Relaxed surfaces of CaCl2 (Pnnm)

Miller indices refer to the conventional cell with roughly a = 6.3 Å, b = 6.5 Å, c = 4.2 Å. A slab's termination, or an adsorbate's site, needn't be the most stable one. Unless it was free, the lattice is the bulk crystal's, which may come from another functional.

A (110) slab (8 Ca and 16 Cl atoms), relaxed in r2SCAN:
24
Lattice="4.1561 0 0 0 9.0104 0 0 0 32.0843" pbc="T T F"
Cl 0 8.57 7.473
Cl 2.078 2.642 8.853
Ca 2.078 8.831 9.088
Ca 0 4.292 9.484
Cl 2.078 6.043 9.523
Cl 0 0.093 10.987
Cl 0 3.922 12.127
Cl 2.078 6.881 13.469
Ca 0 8.68 13.661
Ca 2.078 4.168 13.931
Cl 2.078 1.425 14.074
Cl 0 4.397 15.675
Cl 0 8.265 16.409
Cl 2.078 2.226 18.01
Ca 2.078 8.494 18.154
Ca 0 3.982 18.423
Cl 2.078 5.781 18.615
Cl 0 8.74 19.957
Cl 0 3.558 21.098
Cl 2.078 6.618 22.562
Ca 0 8.37 22.6
Ca 2.078 3.831 22.996
Cl 2.078 1.01 23.232
Cl 0 4.092 24.611

A (010) slab (6 Ca and 12 Cl atoms), relaxed in r2SCAN:
18
Lattice="4.1561 0 0 0 6.491 0 0 0 33.4785" pbc="T T F"
Cl 0 4.341 7.543
Ca 2.078 3.342 8.847
Cl 0 1.738 9.83
Cl 2.078 5.098 10.909
Ca 0 0.057 11.981
Cl 2.078 1.478 13.082
Cl 0 4.712 14.043
Ca 2.078 3.304 15.153
Cl 0 1.899 16.272
Cl 2.078 5.144 17.207
Ca 0 0.058 18.326
Cl 2.078 1.467 19.436
Cl 0 4.723 20.397
Ca 2.078 3.303 21.498
Cl 0 1.853 22.569
Cl 2.078 4.983 23.649
Ca 0 0.096 24.631
Cl 2.078 1.096 25.936

A (210) slab (20 Ca and 40 Cl atoms), relaxed in r2SCAN with the first 22 atoms held:
60
Lattice="8.3123 0 0 0 14.4078 0 0 0 29.0973" pbc="T T F"
Cl 0 6.62 12.077
Cl 4.156 6.62 12.077
Cl 2.078 12.87 12.536
Cl 6.234 12.87 12.536
Ca 2.078 1.142 13.141
Ca 6.234 1.142 13.141
Cl 2.078 3.822 13.746
Cl 6.234 3.822 13.746
Cl 0 10.071 14.205
Cl 4.156 10.071 14.205
Ca 0 5.421 14.549
Ca 4.156 5.421 14.549
Cl 0 0.772 14.892
Cl 4.156 0.772 14.892
Cl 2.078 7.021 15.352
Cl 6.234 7.021 15.352
Ca 2.078 9.701 15.956
Ca 6.234 9.701 15.956
Cl 2.078 12.381 16.561
Cl 6.234 12.381 16.561
Cl 0 4.222 17.021
Cl 4.156 4.222 17.021
Cl 6.234 2.549 7.413
Cl 2.078 1.764 7.952
Cl 4.173 6.2 8.534
Cl 8.295 6.2 8.534
Ca 4.201 3.344 8.925
Ca 8.268 3.344 8.925
Cl 0.093 12.435 9.328
Cl 4.063 12.435 9.328
Ca 2.078 14.063 9.718
Ca 2.078 6.816 10.278
Ca 6.234 6.759 10.296
Cl 2.078 4.133 10.415
Cl 6.234 4.039 10.533
Cl 6.234 9.501 10.815
Cl 2.078 9.522 10.91
Cl 0.127 1.287 11.198
Cl 4.029 1.287 11.198
Ca 4.2 11.171 11.628
Ca 8.268 11.171 11.628
Ca 0.044 14.079 17.469
Ca 4.112 14.079 17.469
Cl 4.283 9.556 17.899
Cl 8.185 9.556 17.899
Cl 6.234 1.32 18.188
Cl 2.078 1.342 18.283
Cl 2.078 6.804 18.565
Cl 6.234 6.71 18.683
Ca 6.234 4.027 18.819
Ca 2.078 4.084 18.801
Ca 6.234 11.188 19.38
Cl 4.249 12.815 19.77
Cl 8.219 12.815 19.77
Ca 0.045 7.499 20.172
Ca 4.111 7.499 20.172
Cl 0.017 4.643 20.564
Cl 4.139 4.643 20.564
Cl 6.234 9.079 21.145
Cl 2.078 8.294 21.685
